Relaxed structures from a DFT study of an O vacancy holding one H in amorphous InGaZnO4 of low density (5.24 g/cm³)

They can include metastable forms and reference structures, such as a clean host or a free molecule. Learned potentials proposed many of the starting structures, and made any amorphous part.

A periodic cell (24 Ga, 1 H, 24 In, 95 O and 24 Zn atoms, charge +1), relaxed in r2SCAN:
168
Lattice="13.3354 0 0 0 13.3354 0 0 0 13.3354" pbc="T T T"
O 13.183 5.044 0.123
O 6.188 8.883 0.141
Ga 11.062 1.199 0.269
In 12.902 9.603 0.304
O 4.343 11.252 0.429
O 9.304 1.779 0.473
O 4.622 3.282 0.532
O 6.692 0.455 0.6
In 1.059 6.586 0.644
O 3.077 6.911 0.638
Zn 7.399 7.318 0.562
Ga 5.612 4.849 0.669
Ga 8.953 3.564 0.785
Zn 4.991 12.946 0.794
O 10.939 9.904 0.947
Zn 0.092 3.423 1.034
O 7.166 3.849 1.247
Ga 1.999 0.85 1.274
Zn 6 2.171 1.252
O 1.771 2.651 1.401
O 8.84 12.293 1.537
O 0.095 8.125 1.686
In 5.585 10.07 1.705
O 11.513 0.24 1.803
O 3.714 0.581 1.846
In 10.787 11.615 2.043
In 3.35 3.731 2.176
O 4.85 5.285 2.325
O 7.863 6.709 2.321
O 3.996 8.924 2.381
O 13.06 10.814 2.4
O 12.295 2.894 2.526
O 9.521 4.101 2.491
O 0.843 0.294 2.643
O 1.876 5.338 2.602
In 3.603 6.871 2.745
In 7.487 13.292 2.699
O 5.827 11.919 2.908
Ga 12.575 1.165 2.997
Zn 7.707 4.888 2.99
O 6.068 1.437 3.181
Ga 13.247 9.103 3.232
O 6.988 9.417 3.173
Ga 0.901 11.909 3.329
Ga 11.102 4.047 3.377
O 12.26 5.49 3.448
O 2.723 11.63 3.39
Ga 3.121 9.851 3.684
Ga 7.643 7.797 3.773
In 4.194 13.17 3.816
Ga 0.662 5 3.942
O 4.006 3.014 4.046
O 1.51 9.138 4.12
O 10.492 11.466 4.09
Ga 5.78 2.716 4.502
O 12.016 8.641 4.453
O 6.828 4.171 4.557
O 8.15 0.281 4.742
In 6.465 10.648 4.749
O 12.222 1.097 4.769
O 3.422 7.13 4.805
Zn 12.081 6.76 4.927
O 6.495 6.924 4.938
O 9.03 8.345 4.899
Zn 10.467 9.679 4.901
O 4.406 9.929 4.974
O 0.909 3.501 5.091
O 0.312 11.878 5.067
O 11.048 3.605 5.164
O 2.882 0.631 5.269
Ga 9.453 12.403 5.285
O 0.654 6.207 5.361
Zn 1.778 7.822 5.57
O 5.445 12.374 5.648
In 2.8 2.628 5.676
O 8.203 11.201 5.825
Ga 12.381 12.975 5.829
Zn 12.592 2.701 5.872
O 8.705 5.635 5.894
Ga 6.859 5.338 6.045
In 4.962 7.868 6.015
Ga 6.803 0.222 6.12
O 5.827 1.821 6.166
Zn 1.741 12.754 6.193
Zn 9.898 4.298 6.405
Ga 9.383 7.253 6.355
O 11.163 6.907 6.625
O 10.708 12.773 6.588
Zn 1.282 4.962 6.729
O 6.303 9.556 6.656
O 3.036 4.19 6.939
O 10.434 9.784 6.996
In 4.422 10.729 6.952
O 0.855 8.44 7.153
O 0.157 13.327 7.254
O 5.653 6.271 7.381
In 8.247 9.861 7.425
O 7.091 4.075 7.492
O 3.71 8.792 7.451
O 2.542 11.629 7.524
In 12.103 8.521 7.597
O 7.517 0.021 7.815
O 12.84 2.66 7.856
O 8.509 7.841 7.866
Zn 11.158 11.417 7.885
Zn 1.358 10.176 8.06
O 9.905 3.781 8.226
In 5.851 2.382 8.297
Zn 4.061 5.245 8.304
O 12.773 10.466 8.43
O 0.748 5.434 8.463
Ga 0.438 1.17 8.607
O 2.298 1.234 8.704
In 6.961 6.931 8.9
In 1.424 7.322 8.92
Ga 11.389 3.013 8.994
Ga 8.224 4.132 8.964
O 4.743 11.086 8.988
In 8.763 1.022 9.117
O 5.136 0.562 9.229
In 3.347 12.799 9.176
O 4.562 3.628 9.26
O 7.983 10.71 9.313
O 10.688 1.37 9.435
O 3.372 6.707 9.376
O 12.719 7.772 9.46
In 4.12 8.725 9.523
O 7.546 2.558 9.627
In 6.41 12.241 9.589
O 1.988 9.258 9.73
Zn 3.035 2.746 9.79
O 10.808 11.77 9.808
Zn 0.623 4.26 9.859
O 8.129 5.631 9.996
O 6.132 8.35 10.086
O 13.266 0.748 10.31
Zn 12.4 10.572 10.314
O 12.121 3.911 10.372
Ga 9.171 11.463 10.505
Zn 11.507 0.138 10.708
O 8.196 13.09 10.735
O 1.643 3.168 10.969
H 0.104 11.791 10.996
O 2.995 12.041 11.149
Ga 12.283 7.681 11.204
O 5.991 11.255 11.446
Zn 9.113 6.199 11.616
In 7.085 9.432 11.622
O 11.058 6.48 11.682
Zn 1.874 9.076 11.675
O 3.86 9.09 11.714
O 11.717 9.422 11.708
Zn 0.54 1.855 11.813
Ga 4.27 10.908 11.975
Ga 1.349 12.108 12.031
O 8.755 10.767 12.133
O 0.519 7.777 12.241
In 11.572 4.523 12.259
O 8.562 7.954 12.36
O 10.629 13.194 12.402
O 9.534 4.533 12.699
Zn 9.936 9.305 12.778
O 1.275 10.505 12.918
In 8.511 13.146 12.938
O 1.302 0.352 12.967
O 12.276 2.43 12.954
O 5.976 6.26 12.978
Zn 4.554 7.653 12.965

A periodic cell (24 Ga, 1 H, 24 In, 95 O and 24 Zn atoms, charge +1), relaxed in HSE06:
168
Lattice="13.3354 0 0 0 13.3354 0 0 0 13.3354" pbc="T T T"
O 13.167 5.043 0.165
O 6.191 8.878 0.172
Ga 11.066 1.221 0.279
In 12.877 9.745 0.348
O 4.392 11.249 0.41
O 9.314 1.834 0.475
O 4.599 3.309 0.539
O 6.652 0.51 0.569
In 1.058 6.598 0.56
Zn 7.396 7.3 0.585
Ga 5.588 4.867 0.673
O 3.057 6.926 0.672
Ga 8.956 3.614 0.798
Zn 4.968 12.965 0.798
O 10.904 9.98 0.919
Zn 0.086 3.42 1.068
Zn 6 2.219 1.246
O 7.165 3.895 1.234
Ga 1.989 0.849 1.291
O 1.768 2.645 1.429
O 8.76 12.36 1.48
O 0.069 8.146 1.563
In 5.584 10.073 1.718
O 11.473 0.228 1.804
O 3.69 0.554 1.88
In 10.655 11.652 2.013
In 3.338 3.747 2.182
O 4.832 5.304 2.323
O 7.862 6.733 2.356
O 4.018 8.919 2.403
O 13.087 10.787 2.383
O 12.249 2.861 2.519
O 9.518 4.126 2.503
O 0.805 0.269 2.623
O 1.888 5.326 2.643
In 7.442 13.323 2.694
In 3.581 6.87 2.762
O 5.81 11.94 2.904
Ga 12.546 1.141 2.997
Zn 7.699 4.907 3.002
O 6.089 1.496 3.155
Ga 13.259 9.057 3.163
O 6.981 9.444 3.198
Ga 0.888 11.895 3.327
Ga 11.092 4.03 3.394
O 2.703 11.604 3.401
O 12.269 5.45 3.482
Ga 3.117 9.829 3.693
Ga 7.635 7.822 3.799
In 4.159 13.135 3.834
O 4.002 3.04 4.039
Ga 0.673 4.988 3.97
O 10.408 11.44 4.042
O 1.512 9.064 4.058
O 12.008 8.606 4.357
Ga 5.771 2.737 4.497
O 6.826 4.187 4.572
O 8.152 0.298 4.713
O 12.216 1.082 4.768
O 3.444 7.159 4.813
In 6.442 10.673 4.755
Zn 12.096 6.757 4.931
O 9.022 8.359 4.926
Zn 10.496 9.659 4.873
O 6.51 6.927 4.962
O 4.386 9.956 4.988
O 0.896 3.486 5.108
O 0.309 11.878 5.062
O 11.01 3.573 5.173
O 2.867 0.646 5.259
Ga 9.444 12.408 5.267
O 0.661 6.191 5.385
Zn 1.776 7.809 5.569
O 5.439 12.398 5.63
In 2.801 2.643 5.653
Ga 12.393 12.975 5.836
Zn 12.573 2.691 5.877
O 8.147 11.287 5.857
O 8.711 5.645 5.967
In 4.984 7.86 6.026
Ga 6.803 0.249 6.089
O 5.798 1.832 6.142
Ga 6.871 5.332 6.069
Zn 1.747 12.755 6.199
Zn 9.837 4.23 6.417
Ga 9.397 7.266 6.375
O 11.18 6.958 6.618
O 6.313 9.557 6.623
O 10.717 12.741 6.556
Zn 1.267 4.947 6.771
O 3.024 4.181 6.929
O 10.449 9.8 6.965
In 4.426 10.711 6.962
O 0.867 8.438 7.16
O 0.164 13.333 7.252
O 5.695 6.264 7.402
In 8.254 9.881 7.378
O 7.114 4.032 7.489
O 3.766 8.777 7.47
O 2.553 11.621 7.519
In 12.116 8.545 7.597
O 7.448 0.21 7.819
O 12.83 2.64 7.87
O 8.529 7.888 7.877
Zn 11.144 11.418 7.903
Zn 1.365 10.172 8.072
In 5.887 2.332 8.298
O 9.897 3.755 8.252
Zn 4.075 5.214 8.31
O 12.775 10.473 8.434
O 0.756 5.435 8.507
Ga 0.439 1.157 8.621
O 2.292 1.194 8.743
In 6.997 6.957 8.894
In 1.415 7.321 8.946
Ga 11.385 2.989 9.008
Ga 8.214 4.132 8.978
O 4.755 11.112 8.965
In 8.738 1.056 9.166
O 4.578 3.58 9.224
O 8.013 10.878 9.171
In 3.358 12.781 9.177
O 5.125 0.562 9.293
O 10.669 1.345 9.42
O 3.367 6.693 9.358
O 12.707 7.805 9.444
In 4.13 8.676 9.531
In 6.4 12.251 9.595
O 7.537 2.586 9.69
O 2.017 9.247 9.719
Zn 3.07 2.699 9.816
O 10.817 11.74 9.838
Zn 0.621 4.254 9.9
O 8.146 5.649 9.974
O 6.161 8.369 10.07
O 13.246 0.746 10.316
Zn 12.405 10.538 10.324
O 12.117 3.876 10.393
Ga 9.151 11.468 10.486
Zn 11.489 0.128 10.709
O 8.192 13.099 10.773
O 1.667 3.149 10.975
H 0.127 11.803 10.996
O 3.022 12.019 11.148
Ga 12.352 7.637 11.2
O 6.018 11.204 11.414
Zn 9.145 6.184 11.604
O 11.096 6.466 11.662
Zn 1.887 9.044 11.667
O 3.88 9.076 11.709
In 7.084 9.377 11.663
Zn 0.557 1.834 11.813
O 11.824 9.371 11.765
O 0.675 7.57 12.039
O 8.779 10.619 12.021
Ga 4.304 10.889 11.963
Ga 1.385 12.096 12.026
In 11.595 4.52 12.268
O 8.568 7.893 12.4
O 10.587 13.24 12.407
O 9.57 4.539 12.708
Zn 9.971 9.242 12.745
O 1.275 10.479 12.89
In 8.48 13.316 12.927
O 1.337 0.33 12.973
O 12.297 2.423 12.97
O 5.958 6.268 12.983
Zn 4.54 7.65 12.989

A periodic cell (24 Ga, 24 In, 96 O and 24 Zn atoms), relaxed in r2SCAN:
168
Lattice="13.3354 0 0 0 13.3354 0 0 0 13.3354" pbc="T T T"
O 13.189 5.058 0.14
In 12.878 10.039 0.095
O 6.214 8.87 0.153
Ga 11.074 1.233 0.267
In 1.05 6.678 0.414
O 4.386 11.278 0.398
O 6.657 0.537 0.561
O 9.32 1.834 0.552
O 4.601 3.329 0.565
O 3.067 6.922 0.621
Zn 7.416 7.292 0.562
Ga 5.598 4.888 0.688
Ga 8.971 3.619 0.831
O 10.922 10.027 0.841
Zn 4.979 12.987 0.769
Zn 0.127 3.46 1.071
Ga 2.036 0.896 1.306
Zn 5.993 2.232 1.264
O 7.173 3.907 1.252
O 0.036 8.281 1.28
O 1.788 2.685 1.488
O 8.756 12.331 1.473
In 5.621 10.104 1.679
O 11.492 0.255 1.803
O 3.742 0.597 1.887
In 10.689 11.665 1.984
In 3.372 3.771 2.245
O 4.871 5.345 2.348
O 7.888 6.735 2.33
O 13.074 10.87 2.289
O 4.054 8.933 2.352
O 12.262 2.895 2.503
O 9.523 4.161 2.533
O 0.841 0.31 2.629
In 7.476 0.018 2.68
O 1.925 5.348 2.655
In 3.554 6.9 2.726
Ga 13.253 9.075 2.931
O 5.836 11.951 2.898
Ga 12.573 1.175 2.981
Zn 7.688 4.926 3.012
O 6.093 1.503 3.159
O 7.02 9.457 3.163
Ga 0.886 11.916 3.284
Ga 11.115 4.064 3.396
O 12.309 5.476 3.433
O 2.703 11.617 3.377
Ga 3.113 9.836 3.628
Ga 7.658 7.832 3.77
In 4.186 13.149 3.833
O 1.51 8.989 3.872
Ga 0.703 4.994 3.965
O 10.411 11.454 4.029
O 4.022 3.049 4.107
O 12.018 8.625 4.169
Ga 5.796 2.724 4.525
O 6.862 4.171 4.58
O 8.188 0.348 4.697
In 6.454 10.682 4.723
O 12.245 1.105 4.758
Zn 12.135 6.815 4.844
O 3.443 7.164 4.796
Zn 10.553 9.665 4.812
O 6.563 6.91 4.943
O 9.035 8.405 4.901
O 4.38 9.956 4.941
O 0.296 11.852 5.022
O 0.937 3.499 5.114
O 2.854 0.631 5.241
O 11.066 3.615 5.182
Ga 9.46 12.431 5.251
O 0.671 6.217 5.37
Zn 1.774 7.851 5.509
O 5.444 12.398 5.634
In 2.826 2.61 5.744
Ga 12.399 12.977 5.806
Zn 12.617 2.705 5.871
O 8.773 5.636 5.943
O 8.098 11.411 5.913
In 5.009 7.836 5.993
Ga 6.858 0.206 6.098
O 5.829 1.796 6.145
Ga 6.931 5.31 6.074
Zn 1.744 12.724 6.156
Ga 9.427 7.28 6.324
Zn 9.906 4.24 6.461
O 11.22 7.004 6.526
O 10.719 12.792 6.548
O 6.345 9.539 6.569
Zn 1.288 4.986 6.752
O 10.473 9.858 6.889
In 4.438 10.707 6.928
O 3.028 4.198 6.975
O 0.896 8.474 7.11
O 0.168 13.266 7.24
O 5.741 6.23 7.377
O 3.797 8.761 7.435
In 8.281 9.894 7.351
O 7.228 4.003 7.486
In 12.137 8.59 7.539
O 2.557 11.609 7.482
O 12.89 2.605 7.839
O 7.455 0.3 7.86
O 8.584 7.891 7.85
Zn 11.176 11.462 7.883
Zn 1.368 10.188 8.063
In 6.011 2.272 8.304
O 9.989 3.681 8.273
Zn 4.124 5.207 8.31
O 12.788 10.495 8.439
O 2.368 1.232 8.534
O 0.73 5.434 8.487
Ga 0.505 1.126 8.571
In 7.058 6.928 8.873
O 4.764 11.104 8.94
Ga 11.477 2.893 9.036
Ga 8.305 4.092 8.998
In 1.416 7.318 8.956
In 3.343 12.783 9.147
In 8.888 1.007 9.207
O 4.685 3.568 9.179
O 7.975 10.84 9.174
O 5.106 0.574 9.336
O 3.393 6.679 9.328
O 12.688 7.794 9.356
O 10.835 1.236 9.519
In 4.161 8.678 9.499
In 6.395 12.266 9.613
O 7.655 2.544 9.725
Zn 3.151 2.677 9.697
O 2.041 9.258 9.682
O 10.774 11.712 9.78
Zn 0.74 4.228 9.861
O 8.209 5.625 9.97
O 6.193 8.341 10.037
O 0.116 0.652 10.283
Zn 12.361 10.48 10.325
O 12.257 3.776 10.397
Ga 9.141 11.44 10.476
O 8.171 13.071 10.764
Zn 11.741 13.227 10.834
O 1.775 3.096 10.907
Ga 12.359 7.544 11.114
O 2.961 12.006 11.095
O 5.982 11.208 11.421
O 11.121 6.338 11.543
Zn 9.177 6.151 11.616
Zn 1.907 9.03 11.631
In 7.08 9.379 11.629
O 3.923 9.059 11.67
O 11.75 9.202 11.707
O 12.944 11.709 11.736
Zn 0.637 1.813 11.78
O 0.779 7.428 11.765
Ga 4.248 10.894 11.949
O 8.776 10.602 12.024
Ga 1.378 12.09 12.108
In 11.632 4.44 12.241
O 8.583 7.858 12.377
O 10.54 13.287 12.395
O 9.593 4.508 12.715
Zn 9.984 9.198 12.723
O 1.548 10.416 12.945
In 8.482 13.31 12.919
O 1.468 0.387 12.976
O 12.362 2.398 12.968
O 5.97 6.268 12.964
Zn 4.559 7.663 12.971

A periodic cell (24 Ga, 1 H, 24 In, 95 O and 24 Zn atoms, net moment 1 μB), relaxed in r2SCAN:
168
Lattice="13.3354 0 0 0 13.3354 0 0 0 13.3354" pbc="T T T"
O 13.208 5.059 0.106
Ga 11.076 1.255 0.185
O 6.231 8.954 0.159
In 12.883 9.646 0.29
O 9.31 1.819 0.417
O 6.713 0.506 0.531
O 4.626 3.314 0.472
O 4.459 11.302 0.517
Ga 8.974 3.62 0.562
Ga 5.593 4.903 0.592
In 1.103 6.606 0.585
O 3.122 6.955 0.628
Zn 7.392 7.376 0.568
Zn 0.166 3.33 0.794
O 10.909 9.904 0.887
Zn 5.026 13.041 0.855
O 7.192 3.933 1.044
Zn 6.089 2.251 1.147
Ga 2.028 0.826 1.289
O 1.791 2.636 1.451
O 8.814 12.322 1.508
O 0.11 8.14 1.625
O 11.548 0.196 1.658
In 5.616 10.054 1.771
O 3.709 0.525 1.969
In 10.747 11.613 1.996
In 3.381 3.74 2.14
O 12.104 2.855 2.153
O 9.56 4.355 2.164
O 4.893 5.277 2.297
O 7.717 6.746 2.366
O 12.946 10.752 2.421
O 4.05 8.895 2.487
O 0.805 0.322 2.648
O 1.964 5.408 2.602
In 7.54 0.059 2.691
In 3.65 6.862 2.747
Zn 7.745 4.855 2.824
Ga 12.521 1.225 2.851
O 5.931 11.94 2.941
O 6.25 1.63 3.044
O 2.496 11.421 3.029
Ga 11.09 4.127 3.103
Ga 13.215 9.027 3.219
O 6.904 9.346 3.315
Ga 0.765 11.913 3.265
O 12.315 5.521 3.364
Ga 3.002 9.76 3.699
Ga 0.685 4.947 3.845
In 4.081 12.67 3.792
Ga 7.597 7.739 3.893
O 10.459 11.383 4.042
O 3.988 3.117 4.104
O 1.468 8.905 4.145
O 0.71 3.169 4.343
O 6.94 4.099 4.418
Ga 5.772 2.699 4.46
O 12.011 8.543 4.464
O 12.026 1.029 4.587
O 8.22 0.234 4.746
O 10.803 3.567 4.792
O 3.536 7.229 4.85
O 4.206 10.569 4.836
In 6.535 10.736 4.783
Zn 12.121 6.659 4.941
O 9.06 8.244 4.929
Zn 10.468 9.621 4.904
O 2.934 0.357 5.142
O 0.292 11.858 5.058
In 2.417 2.322 5.166
O 6.605 6.799 5.213
Ga 9.53 12.367 5.288
Zn 12.42 2.754 5.453
O 0.696 5.879 5.478
Zn 1.776 7.573 5.612
O 8.329 11.101 5.834
O 5.648 12.403 5.821
Ga 12.444 13.079 5.786
Ga 7.191 5.141 5.905
O 8.982 5.484 5.98
Ga 6.937 0.321 6.184
O 5.972 1.925 6.167
Zn 1.758 12.596 6.177
In 4.991 7.718 6.257
Ga 9.445 7.183 6.401
Zn 10.426 4.322 6.512
O 6.256 9.506 6.544
O 10.825 12.714 6.573
O 11.244 6.846 6.663
In 4.48 10.791 6.935
O 0.34 0.404 6.997
O 1.84 2.931 7.019
Zn 0.72 4.625 7.048
O 10.483 9.692 7.026
O 12.277 3.683 7.181
O 0.926 8.278 7.205
In 8.251 9.798 7.429
O 3.68 8.897 7.476
O 6.935 4.361 7.559
In 12.18 8.482 7.615
O 2.587 11.645 7.581
O 7.761 0.114 7.812
O 8.447 7.782 7.834
O 5.233 6.482 7.919
Zn 11.212 11.343 7.872
Zn 1.484 10.08 7.997
Ga 1.058 1.657 8.121
O 9.818 3.54 8.236
In 5.771 2.485 8.285
O 12.882 10.441 8.388
O 1.565 5.288 8.661
Ga 11.616 3.136 8.945
Ga 8.248 4.202 8.91
Zn 3.881 5.444 8.984
In 6.921 6.921 8.982
O 4.889 11.093 8.979
O 5.234 0.575 9.113
In 8.906 1.274 9.097
In 1.479 7.332 9.106
O 4.322 3.621 9.192
O 2.343 1.057 9.297
O 8.106 10.784 9.253
In 3.483 12.719 9.26
O 13.327 2.388 9.375
O 12.744 7.599 9.448
O 10.844 1.492 9.53
In 6.572 12.337 9.533
O 7.459 2.657 9.56
In 4.191 8.858 9.569
O 2.005 9.358 9.748
O 10.967 11.822 9.78
Zn 0.678 4.233 10.046
O 8.198 5.677 9.98
O 3.339 6.952 10.01
O 6.219 8.485 10.098
Zn 3.024 2.705 10.166
O 12.063 4.489 10.169
Zn 12.633 10.7 10.31
Ga 9.301 11.564 10.448
Zn 11.604 0.21 10.706
O 8.307 13.185 10.659
H 13.227 0.185 10.96
Ga 12.332 7.732 11.205
O 3.101 12.072 11.241
O 1.697 3.243 11.37
O 6.084 11.385 11.447
Zn 0.467 1.766 11.533
Zn 9.16 6.274 11.586
In 7.143 9.536 11.642
O 11.814 9.503 11.633
Zn 1.938 9.147 11.689
O 3.919 9.22 11.763
O 11.064 6.693 11.911
Ga 1.37 12.167 11.976
O 8.848 10.814 12.052
Ga 4.392 11 12.062
In 11.617 4.639 12.164
O 0.604 7.792 12.181
O 9.555 4.504 12.435
O 8.554 7.991 12.36
O 10.608 13.224 12.35
O 12.26 2.458 12.719
Zn 9.994 9.291 12.673
O 5.97 6.327 12.925
Zn 4.553 7.698 12.88
O 1.224 10.573 12.877
In 8.52 13.171 12.884
O 1.363 0.384 12.966

A periodic cell (24 Ga, 1 H, 24 In, 95 O and 24 Zn atoms, net moment 1 μB), relaxed in HSE06:
168
Lattice="13.3354 0 0 0 13.3354 0 0 0 13.3354" pbc="T T T"
O 13.198 5.066 0.13
Ga 11.066 1.274 0.191
O 6.239 8.954 0.188
In 12.852 9.785 0.327
O 9.304 1.863 0.402
O 6.671 0.549 0.506
O 4.601 3.34 0.501
In 1.098 6.628 0.498
O 4.497 11.288 0.508
Ga 8.962 3.658 0.577
Ga 5.567 4.92 0.619
Zn 7.39 7.36 0.585
O 3.094 6.977 0.665
Zn 0.155 3.343 0.832
Zn 5.003 13.047 0.83
O 10.873 9.974 0.869
O 7.181 3.963 1.049
Zn 6.079 2.284 1.15
Ga 2.018 0.834 1.294
O 1.79 2.638 1.47
O 0.083 8.166 1.502
O 8.748 12.386 1.478
O 11.504 0.2 1.662
In 5.62 10.053 1.788
O 3.69 0.496 1.967
In 10.645 11.652 1.975
O 12.092 2.842 2.175
In 3.366 3.754 2.168
O 9.55 4.356 2.185
O 4.868 5.298 2.313
O 7.724 6.756 2.39
O 12.963 10.734 2.402
O 4.08 8.886 2.517
O 0.772 0.297 2.615
O 1.975 5.394 2.648
In 7.492 0.073 2.704
Zn 7.733 4.864 2.845
In 3.619 6.864 2.776
Ga 12.5 1.205 2.852
O 6.253 1.664 3.043
O 2.482 11.396 3.026
O 5.908 11.949 2.959
Ga 11.077 4.115 3.119
Ga 13.234 8.988 3.144
O 6.915 9.369 3.328
Ga 0.757 11.901 3.257
O 12.31 5.49 3.385
Ga 3.006 9.747 3.704
In 4.044 12.654 3.777
Ga 0.683 4.938 3.866
Ga 7.606 7.758 3.906
O 10.431 11.386 4.006
O 3.979 3.113 4.116
O 1.485 8.825 4.06
O 0.713 3.166 4.37
O 6.928 4.112 4.443
O 12.013 8.528 4.368
Ga 5.766 2.708 4.475
O 12.032 1.017 4.588
O 8.212 0.235 4.736
O 10.767 3.541 4.796
O 4.179 10.589 4.848
In 6.525 10.748 4.789
Zn 12.132 6.673 4.933
O 3.557 7.239 4.876
O 9.075 8.239 4.934
Zn 10.499 9.613 4.874
O 0.299 11.858 5.047
O 2.919 0.363 5.114
In 2.421 2.329 5.188
O 6.626 6.804 5.22
Ga 9.534 12.374 5.269
Zn 12.404 2.753 5.448
O 0.69 5.878 5.485
Zn 1.78 7.564 5.615
O 8.326 11.124 5.811
Ga 12.458 13.075 5.785
Ga 7.178 5.145 5.936
O 5.661 12.383 5.854
O 8.965 5.494 6.094
Ga 6.936 0.32 6.183
O 5.94 1.899 6.16
Zn 1.771 12.594 6.177
In 5.024 7.718 6.264
Ga 9.468 7.198 6.416
Zn 10.365 4.245 6.525
O 6.277 9.511 6.527
O 10.836 12.701 6.547
O 11.265 6.901 6.647
In 4.496 10.782 6.943
O 0.347 0.386 6.998
O 1.817 2.922 7.024
O 10.517 9.718 6.992
Zn 0.678 4.621 7.064
O 12.236 3.66 7.189
O 0.945 8.296 7.205
In 8.279 9.835 7.393
O 6.931 4.262 7.536
O 3.745 8.887 7.485
In 12.201 8.506 7.613
O 2.605 11.638 7.577
O 7.74 0.183 7.822
O 5.374 6.463 7.888
O 8.503 7.848 7.851
Zn 11.215 11.357 7.883
Zn 1.487 10.085 8.017
Ga 1.048 1.644 8.127
In 5.784 2.448 8.288
O 9.777 3.491 8.265
O 12.886 10.453 8.399
O 1.482 5.3 8.673
Ga 8.21 4.194 8.912
Ga 11.597 3.106 8.956
Zn 4.021 5.446 8.968
In 6.993 7.006 8.995
O 4.888 11.097 8.979
O 5.233 0.561 9.136
In 8.882 1.302 9.121
In 1.483 7.318 9.122
O 4.332 3.603 9.158
O 8.122 10.868 9.171
O 2.349 1.043 9.282
In 3.487 12.712 9.258
O 13.31 2.365 9.369
O 12.742 7.631 9.425
O 10.82 1.466 9.53
In 6.565 12.331 9.539
O 7.434 2.664 9.608
In 4.205 8.863 9.572
O 2.036 9.338 9.738
O 10.963 11.801 9.803
O 3.388 6.943 9.917
Zn 0.654 4.218 10.047
O 8.207 5.688 9.953
Zn 3.032 2.698 10.148
O 6.237 8.517 10.112
O 12.033 4.444 10.194
Zn 12.628 10.69 10.318
Ga 9.281 11.567 10.442
Zn 11.579 0.202 10.718
O 8.291 13.186 10.685
H 13.212 0.179 10.988
Ga 12.386 7.708 11.194
O 3.128 12.063 11.241
O 1.702 3.233 11.349
O 6.101 11.356 11.438
Zn 0.474 1.766 11.554
Zn 9.182 6.266 11.572
Zn 1.939 9.13 11.68
In 7.149 9.513 11.688
O 11.898 9.469 11.683
O 3.928 9.208 11.763
O 11.093 6.695 11.89
O 0.739 7.613 11.98
O 8.872 10.714 11.982
Ga 1.406 12.16 11.976
Ga 4.415 10.981 12.056
In 11.626 4.646 12.178
O 8.556 7.95 12.386
O 10.566 13.25 12.367
O 9.576 4.526 12.463
O 12.265 2.459 12.747
Zn 10.022 9.242 12.655
O 5.946 6.332 12.948
Zn 4.54 7.703 12.918
O 1.226 10.555 12.857
In 8.488 13.296 12.878
O 1.391 0.369 12.967
